Relaxed point defects in Sr3Te2Br2 (I213)

Each is one defect in a periodic cell, named by the atoms that it adds and removes. Nearby atoms may have rearranged, and its site needn't be the most stable one. Unless it was free, the lattice is the bulk crystal's, which may come from another functional.

Rb in place of one Sr atom (Br16RbSr23Te16, charge -1), relaxed in r2SCAN+rVV10:
56
Lattice="-9.8687 -9.8687 0 -9.8687 0 -9.8687 0 -9.8687 -9.8687" pbc="T T T"
Te -19.17 -19.157 -19.201
Br -12.919 -11.751 -17.884
Sr -13.255 -14.807 -17.284
Br -16.704 -16.398 -16.625
Sr -9.814 -7.423 -16.39
Te -10.436 -14.235 -15.381
Te -9.304 -10.436 -15.344
Sr -17.256 -13.36 -14.896
Sr -12.322 -11.445 -14.81
Te -15.39 -10.527 -14.311
Te -14.191 -14.237 -14.216
Te -5.498 -10.485 -14.018
Sr -14.82 -17.273 -13.195
Br -11.739 -7.984 -12.956
Br -11.75 -17.871 -12.949
Br -8 -6.776 -12.871
Sr -11.391 -14.804 -12.339
Sr -8.31 -9.85 -12.314
Sr -11.443 -4.934 -12.339
Br -17.873 -12.953 -11.806
Br -8.041 -12.933 -11.721
Br -11.754 -11.738 -11.726
Sr -14.825 -12.332 -11.473
Sr -4.958 -12.305 -11.298
Te -15.369 -9.26 -10.662
Te -14.189 -15.355 -10.461
Te -14.237 -5.51 -10.465
Te -5.523 -9.221 -10.364
Sr -7.388 -16.425 -9.875
Sr -12.381 -8.297 -9.91
Sr -2.456 -8.292 -9.865
Sr -7.381 -6.375 -9.783
Te -10.433 -15.38 -9.295
Te -9.331 -9.249 -9.288
Te -10.473 -5.501 -9.284
Sr -9.894 -12.323 -8.33
Sr -9.816 -2.442 -8.279
Br -6.807 -12.868 -8.096
Br -6.839 -3.339 -8.051
Br -12.943 -11.738 -7.995
Rb -16.085 -9.869 -7.407
Sr -6.563 -9.87 -7.406
Sr -3.385 -4.926 -7.395
Br -12.942 -7.995 -6.813
Br -3.049 -7.982 -6.791
Br -6.804 -6.874 -6.717
Sr -9.893 -7.412 -6.471
Te -10.475 -14.245 -5.522
Te -9.333 -10.475 -5.521
Sr -12.377 -11.438 -4.899
Sr -7.393 -3.305 -4.936
Te -4.371 -4.347 -4.343
Sr -4.955 -7.432 -3.505
Br -8.037 -6.796 -3.09
Sr -8.31 -9.878 -2.5
Br -1.874 -1.886 -1.853

Rb in place of one Sr atom (Br16RbSr23Te16, charge +1), relaxed in r2SCAN+rVV10:
56
Lattice="-9.8687 -9.8687 0 -9.8687 0 -9.8687 0 -9.8687 -9.8687" pbc="T T T"
Te -19.044 -19.087 -19.146
Br -12.947 -11.675 -17.771
Sr -13.292 -14.792 -17.278
Br -16.732 -16.38 -16.658
Sr -9.854 -7.411 -16.335
Te -10.44 -14.223 -15.389
Te -9.263 -10.419 -15.356
Sr -17.361 -13.645 -14.84
Sr -12.215 -11.427 -14.687
Te -14.219 -14.147 -14.185
Te -5.498 -10.444 -14.082
Te -15.348 -10.466 -13.751
Sr -14.798 -17.274 -13.225
Br -11.697 -17.946 -12.979
Br -11.784 -7.959 -13.026
Br -7.994 -6.729 -12.923
Sr -11.374 -14.84 -12.342
Sr -8.256 -9.843 -12.324
Sr -11.424 -4.904 -12.338
Br -17.928 -12.963 -11.781
Br -8.035 -12.98 -11.687
Br -11.791 -11.773 -11.623
Sr -4.953 -12.335 -11.336
Sr -14.864 -12.61 -11.206
Te -15.364 -9.36 -11.162
Te -14.294 -5.642 -10.478
Te -14.161 -15.551 -10.448
Te -5.524 -9.288 -10.381
Sr -12.253 -8.316 -9.981
Sr -7.545 -16.182 -9.93
Sr -2.432 -8.416 -9.835
Sr -7.405 -6.403 -9.799
Te -10.538 -15.383 -9.252
Te -9.248 -9.235 -9.27
Te -10.494 -5.497 -9.271
Sr -9.877 -12.324 -8.378
Sr -9.813 -2.419 -8.281
Br -12.966 -11.705 -8.057
Br -6.768 -3.335 -8.14
Br -6.755 -12.871 -8
Rb -15.95 -9.801 -7.554
Sr -6.438 -9.872 -7.394
Sr -3.45 -4.911 -7.405
Br -12.925 -8.02 -6.872
Br -3.142 -8.009 -6.742
Br -6.738 -6.867 -6.663
Sr -9.869 -7.424 -6.437
Te -10.568 -14.219 -5.553
Te -9.171 -10.536 -5.568
Sr -7.402 -3.249 -4.962
Sr -12.332 -11.312 -4.946
Te -4.34 -4.173 -4.348
Sr -4.992 -7.169 -3.734
Br -8.09 -6.832 -3.114
Sr -8.677 -9.911 -2.479
Br -1.833 -1.816 -1.824

Rb in place of one Sr atom (Br16RbSr23Te16, charge +3), loosely relaxed in r2SCAN+rVV10:
56
Lattice="-9.8687 -9.8687 0 -9.8687 0 -9.8687 0 -9.8687 -9.8687" pbc="T T T"
Te -18.974 -19.085 -19.144
Br -13.046 -11.64 -17.881
Sr -13.381 -14.807 -17.27
Br -16.636 -16.378 -16.585
Sr -9.828 -7.425 -16.327
Te -10.587 -14.216 -15.436
Te -9.12 -10.501 -15.398
Sr -17.402 -13.618 -14.821
Sr -12.193 -11.311 -14.74
Te -14.225 -13.963 -14.193
Te -15.333 -10.451 -13.732
Sr -14.814 -17.038 -13.561
Te -5.445 -10.466 -13.471
Br -11.698 -17.923 -13.068
Br -11.714 -8.012 -13.053
Br -8.034 -6.735 -13.001
Sr -11.407 -14.789 -12.344
Sr -8.575 -9.825 -12.336
Sr -11.436 -4.917 -12.343
Br -17.918 -13.003 -11.713
Br -8.083 -12.966 -11.616
Br -11.721 -11.671 -11.618
Sr -14.837 -12.554 -11.158
Te -15.338 -9.289 -11.176
Sr -4.957 -12.552 -10.987
Te -5.45 -9.233 -10.94
Te -14.217 -15.604 -10.502
Te -14.282 -5.775 -10.484
Sr -7.572 -16.197 -9.974
Sr -12.225 -8.411 -9.953
Sr -2.309 -8.401 -9.946
Sr -7.532 -6.112 -9.893
Te -10.567 -15.386 -9.256
Te -10.605 -5.512 -9.251
Te -9.113 -9.167 -9.244
Sr -9.876 -12.311 -8.43
Sr -9.84 -2.428 -8.35
Br -6.705 -12.87 -8.098
Br -6.794 -3.369 -8.11
Br -12.963 -11.659 -8.029
Rb -15.95 -9.872 -7.392
Sr -6.395 -9.86 -7.446
Sr -3.502 -4.91 -7.426
Br -3.158 -8.071 -6.813
Br -12.977 -8.049 -6.77
Br -6.706 -6.862 -6.753
Sr -9.869 -7.408 -6.403
Te -10.603 -14.224 -5.568
Te -9.083 -10.546 -5.594
Sr -12.192 -11.306 -4.872
Sr -7.595 -3.543 -4.854
Te -4.425 -4.035 -4.355
Sr -4.951 -7.146 -3.797
Br -8.068 -6.741 -3.216
Sr -8.584 -9.895 -2.488
Br -1.832 -1.829 -1.763

Rb in place of one Sr atom (Br16RbSr23Te16, atomic moments summing to 0.5 μB), relaxed in r2SCAN+rVV10:
56
Lattice="-9.8687 -9.8687 0 -9.8687 0 -9.8687 0 -9.8687 -9.8687" pbc="T T T"
Te -19.106 -19.132 -19.168
Br -12.931 -11.711 -17.826
Sr -13.276 -14.8 -17.289
Br -16.71 -16.385 -16.654
Sr -9.82 -7.413 -16.354
Te -10.442 -14.225 -15.385
Te -9.294 -10.428 -15.344
Sr -17.3 -13.469 -14.867
Sr -12.281 -11.436 -14.743
Te -14.198 -14.215 -14.202
Te -15.382 -10.476 -14.055
Te -5.505 -10.457 -14.051
Sr -14.814 -17.278 -13.19
Br -11.728 -17.916 -12.959
Br -11.771 -7.963 -12.998
Br -7.997 -6.757 -12.886
Sr -11.371 -14.833 -12.34
Sr -8.285 -9.844 -12.315
Sr -11.43 -4.912 -12.339
Br -17.911 -12.966 -11.796
Br -8.04 -12.95 -11.706
Br -11.779 -11.766 -11.67
Sr -14.846 -12.514 -11.36
Sr -4.96 -12.316 -11.322
Te -15.369 -9.335 -10.936
Te -14.27 -5.571 -10.48
Te -14.168 -15.469 -10.438
Te -5.527 -9.263 -10.355
Sr -12.322 -8.313 -9.959
Sr -7.468 -16.336 -9.911
Sr -2.442 -8.367 -9.847
Sr -7.392 -6.4 -9.781
Te -10.474 -15.389 -9.274
Te -9.289 -9.238 -9.276
Te -10.486 -5.5 -9.28
Sr -9.878 -12.323 -8.359
Sr -9.814 -2.437 -8.27
Br -6.805 -3.336 -8.092
Br -6.771 -12.855 -8.036
Br -12.948 -11.719 -8.023
Rb -15.989 -9.838 -7.492
Sr -6.482 -9.868 -7.36
Sr -3.401 -4.912 -7.395
Br -12.942 -8.01 -6.859
Br -3.086 -7.988 -6.766
Br -6.767 -6.867 -6.673
Sr -9.889 -7.411 -6.464
Te -9.269 -10.496 -5.555
Te -10.508 -14.228 -5.535
Sr -7.403 -3.266 -4.95
Sr -12.358 -11.366 -4.917
Te -4.353 -4.238 -4.35
Sr -4.981 -7.265 -3.641
Br -8.079 -6.808 -3.1
Sr -8.5 -9.9 -2.496
Br -1.859 -1.847 -1.837

Rb in place of one Sr atom (Br16RbSr23Te16, charge +2, atomic moments summing to 0.5 μB), relaxed in r2SCAN+rVV10:
56
Lattice="-9.8687 -9.8687 0 -9.8687 0 -9.8687 0 -9.8687 -9.8687" pbc="T T T"
Te -18.874 -19.158 -19.188
Br -12.984 -11.71 -17.954
Sr -13.336 -14.824 -17.272
Br -16.594 -16.376 -16.563
Sr -9.746 -7.409 -16.307
Te -10.571 -14.217 -15.427
Te -9.175 -10.509 -15.398
Sr -17.295 -13.354 -14.879
Sr -12.31 -11.286 -14.827
Te -14.174 -14.026 -14.213
Te -15.409 -10.408 -14.195
Sr -14.824 -17.014 -13.472
Te -5.468 -10.422 -13.441
Br -11.706 -17.876 -13.039
Br -11.781 -8.059 -12.965
Br -8.056 -6.79 -12.951
Sr -11.392 -14.757 -12.329
Sr -8.639 -9.841 -12.333
Sr -11.395 -4.966 -12.345
Br -17.937 -12.994 -11.777
Br -8.097 -12.928 -11.648
Br -11.769 -11.646 -11.649
Sr -14.882 -12.406 -11.397
Sr -4.943 -12.568 -11.025
Te -5.423 -9.248 -10.883
Te -15.672 -9.331 -10.58
Te -14.207 -15.495 -10.49
Te -14.197 -5.746 -10.492
Sr -2.272 -8.365 -9.979
Sr -7.422 -16.281 -9.874
Sr -12.358 -8.474 -9.856
Sr -7.492 -6.155 -9.866
Te -10.468 -15.436 -9.268
Te -9.179 -9.187 -9.264
Te -10.568 -5.545 -9.254
Sr -9.879 -12.326 -8.428
Sr -9.819 -2.49 -8.335
Br -6.717 -12.889 -8.148
Br -12.936 -11.707 -7.966
Br -6.839 -3.369 -8.037
Sr -6.435 -9.878 -7.41
Sr -3.443 -4.958 -7.404
Rb -15.892 -9.958 -7.134
Br -2.998 -8.09 -6.899
Br -6.713 -6.876 -6.798
Br -12.969 -8.036 -6.731
Sr -9.872 -7.39 -6.451
Te -9.248 -10.506 -5.641
Te -10.512 -14.236 -5.548
Sr -7.571 -3.579 -4.866
Sr -12.236 -11.404 -4.843
Te -4.42 -4.157 -4.342
Sr -5.004 -7.297 -3.567
Br -8.062 -6.688 -3.159
Sr -8.425 -9.86 -2.623
Br -1.853 -1.867 -1.77
